Relaxed structures from a DFT study of Sn on O's site in free-standing monolayer SnO

They can include metastable forms and reference structures, such as a clean host or a free molecule. Learned potentials proposed many of the starting structures, and made any amorphous part.

A slab (O49Sn51, charge -1, net moment 1 μB), relaxed in HSE06:
100
Lattice="18.8887 0 0 0 18.8887 0 0 0 18" pbc="T T F"
Sn 2.648 1.402 7.23
Sn 16.332 1.832 7.24
Sn 16.749 5.737 7.76
Sn 1.815 16.889 7.828
Sn 12.992 1.683 8.001
Sn 5.903 2.088 8.028
O 16.045 3.73 8.022
Sn 5.765 5.731 8.002
Sn 13.292 5.751 7.982
Sn 5.574 9.238 8.048
Sn 1.693 9.292 7.975
Sn 17.038 9.639 8.049
Sn 2.054 13.279 8.037
Sn 9.496 1.954 8.121
Sn 1.709 5.405 8.088
Sn 9.669 5.85 8.071
Sn 9.558 9.469 8.097
Sn 13.345 9.753 8.058
Sn 5.608 12.993 8.132
Sn 9.242 13.052 8.144
Sn 17.179 13.494 8.136
Sn 13.015 16.818 8.138
Sn 9.239 16.869 8.119
Sn 13.208 13.327 8.154
Sn 5.623 16.994 8.336
Sn 17.023 17.143 8.41
Sn 0.062 1.697 8.538
O 2.921 18.537 8.455
O 3.836 2.374 8.685
O 14.999 1.407 8.925
O 3.77 5.593 8.985
O 13.38 7.791 9
O 1.821 11.276 9.002
O 13.232 3.631 9.092
O 7.738 5.908 9.086
O 1.559 7.273 9.085
O 16.882 7.73 9.071
O 3.503 9.172 9.119
O 7.568 9.293 9.07
O 2.341 15.304 9.143
O 12.834 18.704 9.126
O 9.389 18.819 9.134
O 5.974 3.942 9.165
O 9.626 4.017 9.198
O 18.289 5.446 9.188
O 15.058 5.763 9.225
O 11.521 9.652 9.233
O 15.207 9.775 9.237
O 17.211 11.592 9.206
O 11.167 13.185 9.176
O 15.254 13.43 9.193
O 5.661 14.902 9.187
O 5.744 0.371 9.334
O 11.615 5.795 9.292
O 9.715 7.685 9.334
O 18.855 9.438 9.316
O 5.518 10.978 9.285
O 3.784 12.999 9.296
O 0.275 13.475 9.26
O 9.137 14.914 9.26
O 11.078 16.73 9.276
O 14.907 16.948 9.268
O 0.322 17.086 9.32
O 11.229 1.884 9.399
O 7.825 2.043 9.422
O 5.599 7.498 9.361
O 9.386 11.207 9.388
O 13.308 11.608 9.412
O 7.372 12.919 9.398
O 7.465 16.996 9.417
O 13.103 15.006 9.498
O 17.164 15.281 9.472
O 1.72 4.215 9.811
Sn 15.185 3.614 9.913
O 4.522 17.017 10.112
O 16.948 18.311 10.132
Sn 3.844 0.073 10.309
Sn 3.769 3.787 10.262
Sn 3.592 7.352 10.286
Sn 18.656 7.434 10.291
Sn 15.129 7.683 10.295
Sn 3.617 11.096 10.33
Sn 11.468 3.841 10.393
Sn 7.746 3.992 10.38
Sn 7.622 7.58 10.38
Sn 11.6 7.716 10.375
Sn 7.447 11.059 10.449
Sn 0.131 11.4 10.351
Sn 15.261 11.576 10.419
Sn 11.147 18.771 10.405
Sn 7.587 0.106 10.469
Sn 18.709 3.884 10.539
Sn 11.342 11.41 10.465
Sn 7.402 14.956 10.485
Sn 11.107 14.962 10.465
Sn 0.264 15.233 10.482
Sn 15.09 15.161 10.508
Sn 14.917 18.802 10.471
Sn 3.924 15.032 10.562
Sn 0.014 18.724 10.77

A slab (O49Sn51, charge -2), relaxed in r2SCAN+rVV10:
100
Lattice="18.7767 0 0 0 18.7767 0 0 0 18" pbc="T T F"
Sn 16.381 1.725 7.216
Sn 2.424 1.556 7.357
Sn 16.722 5.662 7.696
Sn 1.785 16.832 7.745
Sn 1.714 9.208 7.806
Sn 12.985 1.679 7.889
O 15.994 3.671 7.945
Sn 13.269 5.623 7.903
Sn 5.723 5.688 7.922
Sn 5.578 9.184 7.921
Sn 16.912 9.562 7.898
Sn 2.065 13.205 7.87
Sn 9.425 1.937 8.012
Sn 5.766 2.065 7.983
Sn 9.615 5.773 7.971
Sn 9.528 9.392 7.995
Sn 13.248 9.647 7.955
Sn 5.603 12.938 8.012
Sn 9.191 12.991 8.034
Sn 13.104 13.239 8.018
Sn 17.05 13.411 7.96
Sn 12.943 16.716 7.997
Sn 9.165 16.79 8
Sn 1.645 5.285 8.155
Sn 5.521 16.954 8.256
Sn 16.947 17.081 8.337
O 2.859 18.472 8.425
Sn 18.754 1.785 8.81
O 3.76 2.358 8.818
O 1.843 11.203 8.835
O 14.948 1.366 8.869
O 13.298 7.689 8.912
O 13.211 3.588 9.038
O 3.811 5.577 8.959
O 7.696 5.846 9.013
O 1.598 7.277 8.975
O 16.787 7.692 8.965
O 3.535 9.138 8.952
O 7.565 9.24 8.974
O 17.072 11.515 9.049
O 15.127 13.334 9.027
O 2.313 15.185 9.016
O 12.774 18.592 8.997
O 9.329 18.711 9.04
O 5.935 3.911 9.097
O 9.557 3.95 9.113
O 18.747 9.406 9.11
O 15.091 9.697 9.121
O 11.087 13.119 9.084
O 0.262 13.357 9.056
O 5.623 14.829 9.09
O 9.082 14.866 9.143
O 11.018 16.651 9.144
O 14.791 16.83 9.146
O 18.258 5.472 9.165
O 11.549 5.695 9.186
O 15.026 5.7 9.153
O 9.67 7.597 9.224
O 11.452 9.556 9.169
O 5.529 10.933 9.158
O 3.777 12.927 9.161
O 5.66 0.343 9.289
O 11.179 1.868 9.272
O 7.741 2.002 9.312
O 5.607 7.484 9.264
O 9.35 11.144 9.273
O 13.2 11.523 9.285
O 7.357 12.869 9.301
O 17.042 15.143 9.325
O 0.302 16.937 9.252
O 7.395 16.923 9.312
O 13.01 14.91 9.366
Sn 15.196 3.523 9.856
O 4.437 16.908 10.04
O 1.801 4.455 10.055
Sn 3.574 7.342 10.192
Sn 18.574 7.437 10.204
Sn 15.058 7.612 10.206
Sn 3.605 11.021 10.186
Sn 0.134 11.335 10.17
O 16.798 18.032 10.183
Sn 3.75 0.095 10.289
Sn 3.808 3.848 10.341
Sn 11.42 3.778 10.309
Sn 7.698 3.944 10.302
Sn 7.59 7.529 10.293
Sn 11.544 7.612 10.285
Sn 7.42 11 10.345
Sn 15.166 11.505 10.283
Sn 11.097 18.658 10.289
Sn 7.527 0.104 10.391
Sn 11.277 11.339 10.373
Sn 7.35 14.904 10.384
Sn 11.044 14.898 10.355
Sn 0.252 15.078 10.357
Sn 15.01 15.059 10.374
Sn 14.793 18.645 10.408
Sn 3.878 14.913 10.458
Sn 18.634 3.949 10.694
Sn 18.766 18.52 10.784

A slab (O49Sn51, charge -2), relaxed in r2SCAN+rVV10:
100
Lattice="18.7767 0 0 0 18.7767 0 0 0 18" pbc="T T F"
Sn 2.23 1.795 7.219
Sn 16.539 1.965 7.221
Sn 2.034 5.742 7.724
Sn 16.736 16.794 7.723
Sn 5.681 1.708 7.783
Sn 13.09 2.054 7.785
Sn 5.519 5.554 7.832
Sn 9.19 5.653 7.822
Sn 13.037 5.739 7.812
Sn 13.127 9.208 7.835
Sn 16.974 9.274 7.803
Sn 9.214 9.403 7.821
Sn 5.642 9.563 7.825
Sn 13.127 12.972 7.828
Sn 9.558 13.132 7.821
Sn 1.8 13.264 7.799
Sn 5.647 13.329 7.832
Sn 5.737 16.801 7.811
Sn 9.583 16.885 7.822
Sn 13.248 16.98 7.833
O 16.078 0.018 7.929
Sn 9.387 1.882 7.851
O 2.692 3.741 7.926
Sn 1.976 9.501 7.856
Sn 16.795 13.036 7.855
Sn 17.126 5.401 8.171
Sn 1.648 17.137 8.168
O 3.717 1.406 8.8
O 15.053 2.352 8.804
O 5.635 7.579 8.799
O 13.134 14.956 8.801
O 12.876 3.908 8.888
O 14.916 5.646 8.904
O 11.071 5.798 8.931
O 15.12 9.196 8.933
O 11.104 9.265 8.871
O 0.029 9.449 8.946
O 18.743 13.091 8.941
O 3.655 13.341 8.929
O 7.668 13.27 8.871
O 7.704 16.742 8.933
O 3.858 16.893 8.902
O 5.898 18.631 8.888
O 13.265 0.206 9.016
O 7.567 1.851 9.049
Sn 18.773 1.88 9.001
O 5.504 3.553 9.016
O 9.317 3.806 8.982
O 17.104 7.387 8.981
O 9.087 7.533 8.966
O 13.123 10.969 9.027
O 16.853 11.2 9.01
O 1.92 11.34 9.008
O 9.385 11.267 8.996
O 5.649 11.566 9.023
O 9.684 15.002 8.965
O 1.672 15.15 8.976
O 9.457 18.735 8.98
O 11.206 1.913 9.051
O 7.313 5.537 9.058
O 3.763 5.74 9.094
O 2.024 7.779 9.11
O 3.912 9.585 9.06
O 7.381 9.551 9.117
O 11.388 12.983 9.119
O 14.859 12.952 9.06
O 16.747 14.758 9.108
O 15.007 16.795 9.093
O 11.456 16.998 9.062
O 0.472 5.6 9.2
O 13.077 7.521 9.194
O 5.698 15.018 9.189
O 18.302 16.936 9.194
Sn 15.251 0.229 9.828
Sn 3.518 3.53 9.827
Sn 11.153 3.862 10.139
O 16.914 4.575 10.071
Sn -0.002 11.271 10.141
O 1.859 17.959 10.07
Sn 7.621 18.679 10.138
Sn 11.379 0.078 10.192
Sn 7.392 3.683 10.191
Sn 15.099 7.404 10.163
Sn 7.325 7.53 10.155
Sn 11.092 7.528 10.165
Sn 0.17 7.564 10.214
Sn 3.856 7.62 10.183
Sn 11.251 11.095 10.17
Sn 15.004 11.072 10.171
Sn 7.519 11.44 10.169
Sn 3.769 11.466 10.168
Sn 14.915 14.916 10.183
Sn 7.68 15.009 10.164
Sn 11.444 15.005 10.158
Sn 18.603 14.973 10.21
Sn 3.674 15.133 10.159
Sn 14.914 3.917 10.276
Sn 3.858 18.62 10.274
Sn 0.083 4.113 10.781
Sn 18.689 18.421 10.779

A slab (O49Sn51, charge -2), relaxed in HSE06:
100
Lattice="18.8887 0 0 0 18.8887 0 0 0 18" pbc="T T F"
Sn 16.47 1.748 7.225
Sn 2.424 1.533 7.385
Sn 16.805 5.688 7.697
Sn 1.713 9.29 7.816
Sn 1.81 16.933 7.78
Sn 13.057 1.696 7.876
O 16.093 3.696 7.948
Sn 5.749 5.732 7.916
Sn 13.343 5.679 7.896
Sn 5.606 9.249 7.92
Sn 17.012 9.63 7.909
Sn 2.074 13.306 7.891
Sn 9.48 1.958 8.002
Sn 5.771 2.085 7.976
Sn 9.658 5.831 7.961
Sn 9.578 9.447 7.991
Sn 13.322 9.715 7.954
Sn 5.639 13.017 8.016
Sn 9.235 13.065 8.032
Sn 13.168 13.309 8.018
Sn 17.143 13.487 7.978
Sn 13.002 16.812 7.997
Sn 9.227 16.891 8.001
Sn 1.641 5.351 8.153
Sn 5.582 17.049 8.272
Sn 17.031 17.156 8.35
O 2.846 18.584 8.494
Sn 18.849 1.795 8.829
O 3.775 2.41 8.784
O 1.839 11.292 8.845
O 15.016 1.374 8.86
O 13.383 7.756 8.9
O 3.539 9.212 8.946
O 13.282 3.622 9.019
O 3.837 5.622 8.959
O 7.73 5.911 8.988
O 1.597 7.334 8.967
O 16.879 7.763 8.971
O 7.607 9.293 8.958
O 15.205 13.405 9.022
O 2.363 15.29 9.025
O 12.815 18.708 8.951
O 9.4 18.824 9.017
O 5.997 3.936 9.053
O 9.607 4.006 9.089
O 18.359 5.52 9.145
O 15.107 5.747 9.141
O 18.856 9.475 9.119
O 15.176 9.784 9.103
O 17.184 11.598 9.058
O 3.809 12.997 9.146
O 11.133 13.192 9.074
O 0.263 13.469 9.069
O 5.668 14.919 9.085
O 9.126 14.948 9.131
O 11.08 16.735 9.143
O 11.238 1.901 9.248
O 11.624 5.748 9.163
O 9.732 7.65 9.214
O 11.517 9.619 9.157
O 5.562 10.993 9.155
O 14.846 16.925 9.156
O 0.28 17.006 9.246
O 5.704 0.373 9.302
O 7.82 2.02 9.311
O 5.625 7.549 9.25
O 9.397 11.205 9.255
O 13.262 11.599 9.284
O 7.396 12.939 9.3
O 17.115 15.226 9.343
O 7.453 17.032 9.303
O 13.072 14.979 9.356
Sn 15.257 3.555 9.839
O 1.798 4.495 10.038
O 4.505 17.012 10.057
Sn 3.597 7.404 10.173
Sn 18.677 7.491 10.189
Sn 15.141 7.663 10.187
Sn 3.627 11.099 10.171
Sn 0.132 11.409 10.17
O 16.879 18.135 10.175
Sn 3.818 0.072 10.318
Sn 11.478 3.819 10.273
Sn 3.798 3.887 10.314
Sn 7.742 3.973 10.268
Sn 7.619 7.582 10.269
Sn 11.609 7.666 10.262
Sn 7.464 11.061 10.326
Sn 15.239 11.578 10.27
Sn 11.1 14.976 10.338
Sn 11.163 18.789 10.257
Sn 7.592 0.126 10.371
Sn 11.329 11.404 10.353
Sn 7.403 14.988 10.37
Sn 15.059 15.135 10.365
Sn 0.207 15.167 10.371
Sn 14.879 18.752 10.389
Sn 3.919 15.018 10.451
Sn 18.744 3.999 10.679
Sn 18.85 18.611 10.775

A slab (O49Sn51), relaxed in r2SCAN+rVV10:
100
Lattice="18.7767 0 0 0 18.7767 0 0 0 18" pbc="T T F"
Sn 15.435 2.817 6.692
Sn 16.723 5.232 8.265
Sn 5.571 1.837 8.379
Sn 9.553 1.964 8.391
Sn 5.682 17.061 8.428
Sn 9.592 17.063 8.442
Sn 1.62 1.837 8.494
Sn 5.441 5.453 8.48
Sn 9.385 5.542 8.52
Sn 12.963 12.929 8.505
Sn 16.864 13.014 8.534
Sn 9.308 13.128 8.523
Sn 5.769 13.323 8.539
Sn 13.169 16.819 8.512
Sn 1.729 16.856 8.497
Sn 13.211 5.679 8.629
Sn 9.212 9.233 8.561
Sn 5.612 9.336 8.582
Sn 13.06 9.287 8.581
Sn 2.113 9.563 8.563
Sn 2.034 13.224 8.552
Sn 16.72 16.664 8.592
Sn 17.049 9.347 8.658
Sn 13.605 2.105 8.84
Sn 1.613 5.678 8.758
Sn 17.047 1.863 8.972
O 3.595 1.797 9.437
O 7.541 1.859 9.409
O 11.588 2.06 9.517
O 9.485 15.17 9.542
O 3.663 17.022 9.519
O 7.692 17.154 9.487
O 13.387 0.117 9.612
O 7.417 5.437 9.555
O 15.19 5.827 9.639
O 5.48 7.277 9.641
O 2.019 7.656 9.592
O 0.274 9.643 9.635
O 9.172 11.164 9.616
O 5.744 11.366 9.563
O 14.878 12.961 9.59
O 0.065 13.126 9.59
O 12.966 14.83 9.568
O 1.615 0.013 9.655
O 5.61 0.061 9.706
O 9.63 0.211 9.651
O 5.519 3.585 9.674
O 9.433 3.662 9.719
O 3.531 5.377 9.716
O 11.255 5.56 9.743
O 11.07 9.28 9.697
O 14.978 9.35 9.666
O 3.983 13.376 9.735
O 5.764 15.337 9.696
O 18.638 16.775 9.732
O 16.625 18.508 9.714
O 9.265 7.338 9.751
O 13.066 7.498 9.816
O 12.975 11.127 9.801
O 16.916 11.246 9.81
O 2.156 11.467 9.806
O 11.069 13.006 9.759
O 7.557 13.321 9.839
O 16.792 14.812 9.823
O 1.895 15.051 9.759
O 14.844 16.635 9.828
O 11.425 17.021 9.771
O 1.513 3.388 9.916
O 7.354 9.211 9.852
O 3.926 9.455 9.936
O 13.376 3.93 10.001
O 17.131 3.91 9.961
O 17.146 7.907 10.188
O 15.243 1.988 10.281
O 0.48 5.8 10.534
Sn 3.665 0.038 10.749
Sn 7.616 0.138 10.732
Sn 11.458 0.167 10.796
Sn 3.612 3.549 10.832
Sn 7.463 3.623 10.756
Sn 11.228 14.991 10.829
Sn 3.839 15.225 10.845
Sn 7.642 15.283 10.806
Sn 18.578 18.69 10.834
Sn 11.312 3.757 10.915
Sn 7.371 7.269 10.863
Sn 3.731 7.437 10.897
Sn 11.183 7.441 10.924
Sn 15.171 7.584 10.949
Sn 11.076 11.135 10.891
Sn 14.959 11.167 10.878
Sn 7.458 11.26 10.89
Sn 0.127 11.369 10.884
Sn 3.971 11.428 10.935
Sn 14.84 14.751 10.877
Sn 18.749 14.914 10.895
Sn 14.974 18.596 11.037
Sn 0.246 7.842 11.135
Sn 15.224 4.019 11.15
Sn 0.027 3.957 11.308

A slab (O49Sn51), relaxed in HSE06:
100
Lattice="18.8887 0 0 0 18.8887 0 0 0 18" pbc="T T F"
Sn 15.485 2.824 6.718
Sn 16.745 5.253 8.253
Sn 5.593 1.823 8.419
Sn 9.596 1.95 8.441
Sn 1.619 1.835 8.534
Sn 5.48 5.467 8.524
Sn 5.695 17.155 8.468
Sn 9.649 17.156 8.484
Sn 9.426 5.542 8.568
Sn 9.25 9.293 8.595
Sn 13.105 9.341 8.631
Sn 5.65 9.396 8.618
Sn 2.13 9.622 8.603
Sn 13.031 12.987 8.559
Sn 16.952 13.073 8.597
Sn 9.348 13.21 8.56
Sn 2.029 13.288 8.603
Sn 5.792 13.408 8.576
Sn 1.709 16.94 8.552
Sn 13.243 16.888 8.56
Sn 13.256 5.702 8.675
Sn 17.139 9.397 8.719
Sn 16.81 16.739 8.653
Sn 1.658 5.736 8.773
Sn 13.672 2.11 8.89
Sn 17.111 1.882 9.007
O 7.571 1.834 9.444
O 3.598 1.785 9.461
O 7.729 17.251 9.498
O 13.469 0.119 9.647
O 11.661 2.061 9.555
O 7.455 5.442 9.607
O 2.075 7.701 9.599
O 9.191 11.244 9.633
O 5.782 11.441 9.582
O 14.955 13.015 9.641
O 0.052 13.175 9.643
O 13.032 14.892 9.61
O 9.54 15.267 9.582
O 3.644 17.115 9.56
O 1.581 0.01 9.686
O 5.62 0.037 9.741
O 9.691 0.194 9.692
O 5.546 3.578 9.693
O 3.556 5.386 9.737
O 15.244 5.885 9.652
O 5.516 7.308 9.668
O 11.09 9.351 9.74
O 15.032 9.39 9.708
O 0.288 9.679 9.672
O 5.778 15.441 9.737
O 16.714 18.592 9.749
O 9.47 3.646 9.761
O 11.291 5.56 9.794
O 9.304 7.368 9.756
O 13.072 7.539 9.826
O 11.112 13.074 9.785
O 4.004 13.454 9.764
O 1.887 15.115 9.798
O 18.736 16.851 9.799
O 11.504 17.112 9.807
O 1.517 3.394 9.943
O 7.391 9.262 9.884
O 13.028 11.185 9.858
O 17.007 11.288 9.855
O 2.17 11.53 9.855
O 7.587 13.423 9.862
O 16.881 14.876 9.88
O 14.918 16.707 9.872
O 13.45 3.942 10.044
O 17.196 3.952 9.954
O 3.967 9.519 9.965
O 15.328 1.998 10.317
O 17.231 7.992 10.274
O 0.476 5.847 10.512
Sn 3.666 0.026 10.77
Sn 7.648 0.113 10.752
Sn 11.529 0.151 10.822
Sn 3.62 3.555 10.844
Sn 7.492 3.613 10.784
Sn 7.674 15.378 10.825
Sn 11.364 3.754 10.947
Sn 7.415 7.306 10.881
Sn 3.769 7.496 10.912
Sn 11.214 7.477 10.941
Sn 11.112 11.204 10.919
Sn 15.028 11.214 10.915
Sn 7.49 11.333 10.906
Sn 0.124 11.411 10.918
Sn 14.918 14.819 10.917
Sn 18.85 14.976 10.938
Sn 11.284 15.066 10.856
Sn 3.845 15.306 10.87
Sn 18.661 18.787 10.862
Sn 15.248 7.625 10.975
Sn 4 11.497 10.957
Sn 15.057 18.695 11.058
Sn 15.303 4.036 11.167
Sn 0.244 7.875 11.16
Sn 0.004 4.002 11.282

A slab (O49Sn51, charge +2, net moment 2 μB), relaxed in HSE06:
100
Lattice="18.8887 0 0 0 18.8887 0 0 0 18" pbc="T T F"
Sn 2.317 2.645 7.011
Sn 0.428 0.364 7.526
Sn 16.64 2 7.509
Sn 5.805 2.063 7.941
Sn 1.615 6.024 7.869
Sn 5.768 5.65 7.95
Sn 16.903 5.934 8.041
Sn 13.229 1.689 8.118
Sn 9.728 5.542 8.136
Sn 13.428 5.579 8.148
Sn 5.761 9.214 8.081
Sn 9.569 9.301 8.141
Sn 9.235 17.151 8.15
Sn 9.519 1.985 8.186
Sn 13.23 9.598 8.223
Sn 9.259 13.284 8.173
Sn 13.127 16.963 8.237
Sn 5.511 17.168 8.186
Sn 1.84 9.556 8.266
Sn 16.872 9.782 8.289
Sn 5.679 13.086 8.301
Sn 13.065 13.4 8.266
Sn 1.944 16.481 8.261
O 1.377 3.875 8.408
Sn 16.985 13.349 8.413
Sn 2.114 12.99 8.455
O 3.576 2.15 8.627
Sn 17.141 16.852 8.582
O 17.086 3.586 8.8
O 3.44 5.684 8.943
O 15.331 1.485 9.039
O 7.675 5.576 9.022
O 5.578 0.341 9.186
O 7.568 2.141 9.229
O 13.387 7.569 9.203
O 16.866 7.778 9.229
O 3.84 9.234 9.222
O 5.821 11.03 9.24
O 9.378 11.248 9.208
O 3.521 17.484 9.16
O 11.398 1.872 9.335
O 13.522 3.526 9.272
O 5.546 3.911 9.254
O 18.665 5.792 9.323
O 5.67 7.302 9.307
O 9.699 7.337 9.341
O 7.686 9.129 9.256
O 9.157 15.248 9.255
O 11.125 17.05 9.271
O 9.326 0.15 9.358
O 1.199 0.535 9.442
O 11.687 5.513 9.363
O 15.279 5.589 9.413
O 1.663 7.691 9.354
O 11.399 9.435 9.414
O 18.747 9.663 9.42
O 13.071 11.552 9.404
O 11.066 13.357 9.372
O 14.994 13.433 9.407
O 5.508 15.25 9.364
O 15.117 16.916 9.397
O 7.348 17.21 9.408
O 13.159 18.793 9.384
O 9.623 3.829 9.502
O 15.009 9.694 9.527
O 0.196 13.162 9.459
O 7.448 13.192 9.5
O 16.905 11.586 9.643
O 2.307 14.842 9.574
O 13.024 15.208 9.571
O 2.063 11.2 9.707
O 0.427 16.697 9.743
O 4.123 12.944 9.804
O 17.136 15.058 9.795
Sn 18.873 3.78 9.967
O 17.244 18.405 9.984
Sn 3.442 0.458 10.113
Sn 3.606 3.861 10.065
Sn 15.35 3.592 10.321
Sn 7.614 3.896 10.444
Sn 7.676 7.336 10.405
Sn 3.724 7.392 10.356
Sn 7.398 0.223 10.472
Sn 11.529 7.477 10.495
Sn 15.097 7.666 10.519
Sn 18.726 7.697 10.515
Sn 7.612 11.139 10.468
Sn 11.191 11.402 10.51
Sn 11.041 15.227 10.535
Sn 7.421 15.259 10.528
Sn 11.252 18.879 10.516
Sn 11.562 3.691 10.552
Sn 15.184 18.817 10.563
Sn 4.034 10.951 10.663
Sn 18.872 11.361 10.732
Sn 14.935 11.558 10.67
Sn 14.935 15.162 10.711
Sn 4.017 14.812 10.817
Sn 0.166 14.861 10.84
Sn 0.163 18.452 10.989

A slab (O49Sn51, charge +2), relaxed in HSE06:
100
Lattice="18.8887 0 0 0 18.8887 0 0 0 18" pbc="T T F"
Sn 15.833 1.915 6.904
Sn 17.22 5.545 7.987
Sn 17.192 17.119 7.992
Sn 13.051 5.727 8.122
Sn 13.072 16.946 8.104
O 16.798 0.523 8.222
Sn 12.527 1.907 8.157
O 16.847 3.265 8.211
Sn 13.489 13.193 8.248
Sn 13.482 9.437 8.256
Sn 9.439 9.542 8.317
Sn 9.458 13.118 8.311
Sn 1.749 9.346 8.38
Sn 5.422 9.433 8.407
Sn 17.124 9.394 8.374
Sn 1.732 13.35 8.385
Sn 5.435 13.263 8.411
Sn 17.109 13.257 8.378
Sn 2.56 1.869 8.533
Sn 1.902 5.341 8.505
Sn 9.326 5.843 8.474
Sn 9.37 16.829 8.468
Sn 1.884 17.321 8.513
O 14.595 1.929 8.608
Sn 5.74 5.68 8.609
Sn 5.756 16.974 8.613
Sn 9.295 1.891 8.693
Sn 18.36 1.874 8.663
Sn 5.975 1.871 8.854
O 15.266 5.446 8.95
O 15.236 17.231 8.957
O 13.016 3.878 9.338
O 17.155 7.363 9.323
O 11.562 9.505 9.313
O 1.747 11.349 9.348
O 11.578 13.135 9.31
O 13.399 15.19 9.315
O 17.12 15.301 9.317
O 13.016 18.845 9.285
O 13.391 7.454 9.352
O 7.388 9.585 9.369
O 13.548 11.313 9.415
O 7.413 13.099 9.366
O 11.249 5.875 9.466
O 1.702 7.197 9.518
O 17.112 11.323 9.523
O 5.31 11.354 9.537
O 1.667 15.484 9.543
O 11.293 16.803 9.476
O 18.712 5.094 9.573
O 9.439 7.854 9.636
O 15.317 9.302 9.596
O 9.5 11.33 9.6
O 15.308 13.333 9.61
O 3.467 13.385 9.64
O 9.483 14.816 9.619
O 18.665 17.581 9.577
O 9.411 3.937 9.651
O 3.785 5.503 9.669
O 5.531 7.608 9.694
O 0.025 9.329 9.717
O 3.471 9.321 9.655
O -0.001 13.343 9.723
O 5.556 15.068 9.726
O 3.781 17.144 9.653
O 9.447 18.735 9.651
O 11.182 1.909 9.836
O 7.61 5.91 9.823
O 7.652 16.754 9.803
Sn 15.111 0.194 9.943
O 1.983 0.282 9.916
O 1.995 3.462 9.903
O 5.898 3.879 9.904
O 5.907 18.751 9.922
Sn 15.104 3.62 9.969
O 4.176 1.868 10.062
O 7.711 1.875 10.167
Sn 15.251 7.304 10.467
Sn 15.229 15.341 10.466
Sn 11.438 7.719 10.607
Sn 7.447 11.342 10.628
Sn 11.542 11.323 10.56
Sn 11.47 14.94 10.594
Sn 11.331 3.979 10.742
Sn 18.81 7.364 10.702
Sn 15.268 11.317 10.713
Sn 3.512 11.351 10.707
Sn 18.772 15.305 10.71
Sn 11.363 18.707 10.729
Sn 3.62 7.478 10.791
Sn 7.524 7.833 10.795
Sn 0.024 11.334 10.753
Sn 7.564 14.841 10.792
Sn 3.622 15.201 10.799
Sn 0.21 0.067 11.096
Sn 0.23 3.703 11.087
Sn 3.996 3.825 11.064
Sn 7.731 3.988 11.063
Sn 7.756 18.665 11.062
Sn 3.997 18.81 11.069

A slab (O49Sn51, charge +1, net moment 1 μB), relaxed in HSE06:
100
Lattice="18.8887 0 0 0 18.8887 0 0 0 18" pbc="T T F"
Sn 16.195 1.895 7.014
Sn 12.643 1.895 7.729
Sn 13.099 5.689 7.736
Sn 13.104 16.981 7.734
Sn 17.199 5.472 7.812
Sn 13.395 9.41 7.83
Sn 17.015 9.379 7.828
Sn 13.397 13.246 7.829
Sn 17.008 13.282 7.828
Sn 17.19 17.196 7.811
Sn 9.314 5.853 7.947
Sn 1.801 9.349 7.854
Sn 9.471 9.549 7.911
Sn 9.477 13.116 7.911
Sn 1.796 13.327 7.854
Sn 9.327 16.815 7.946
Sn 5.509 9.478 7.964
Sn 5.512 13.199 7.964
Sn 9.261 1.89 8.057
Sn 5.694 5.754 8.096
Sn 5.7 16.909 8.097
Sn 2.22 1.885 8.211
Sn 5.771 1.883 8.226
Sn 1.919 5.448 8.165
Sn 1.912 17.218 8.165
O 14.641 1.896 8.435
O 16.875 0.511 8.466
O 16.881 3.271 8.471
O 15.236 5.443 8.76
O 1.773 11.339 8.846
O 15.228 17.229 8.761
O 12.98 3.843 8.91
O 17.071 7.421 8.902
O 13.454 11.326 8.925
O 17.008 11.33 8.939
O 17.058 15.244 8.898
O 12.979 18.836 8.901
O 11.227 5.832 8.966
O 13.348 7.429 8.974
O 18.856 9.394 9.048
O 11.536 9.464 8.969
O 7.476 9.602 8.968
O 7.482 13.071 8.967
O 11.543 13.194 8.97
O 18.847 13.275 9.046
O 13.352 15.232 8.963
O 11.237 16.837 8.973
O 9.36 3.916 9.058
O 1.755 7.368 9.106
O 15.22 9.329 9.106
O 3.547 9.383 9.129
O 3.546 13.296 9.124
O 15.216 13.326 9.113
O 1.744 15.302 9.112
O 9.37 18.753 9.057
O 5.594 7.685 9.238
O 9.433 7.794 9.154
O 5.412 11.34 9.16
O 9.559 11.333 9.201
O 9.447 14.871 9.153
O 5.6 14.987 9.246
O 3.812 17.012 9.244
O 11.118 1.895 9.264
Sn 18.354 1.887 9.328
O 5.817 3.89 9.271
O 3.816 5.651 9.253
O 7.571 5.888 9.285
O 7.585 16.777 9.279
O 5.821 18.765 9.278
O 18.784 5.412 9.36
O 18.768 17.254 9.362
O 7.613 1.885 9.454
O 2.033 0.104 9.624
O 4.085 1.882 9.6
O 2.04 3.665 9.621
Sn 15.009 0.16 9.823
Sn 15.011 3.626 9.826
Sn 15.21 7.368 10.093
Sn 18.859 11.335 10.135
Sn 15.204 15.293 10.093
Sn 11.234 3.931 10.218
Sn 18.799 7.529 10.25
Sn 11.408 7.639 10.18
Sn 3.525 11.34 10.228
Sn 7.487 11.336 10.242
Sn 11.544 11.329 10.173
Sn 15.219 11.327 10.192
Sn 11.418 15.024 10.179
Sn 18.787 15.139 10.25
Sn 11.24 18.741 10.217
Sn 3.667 7.582 10.348
Sn 7.545 7.789 10.33
Sn 7.556 14.88 10.33
Sn 3.665 15.09 10.349
Sn 7.653 3.926 10.434
Sn 7.661 18.736 10.434
Sn 4.03 3.842 10.598
Sn 4.028 18.814 10.598
Sn 0.433 4.156 10.984
Sn 0.424 18.506 10.986
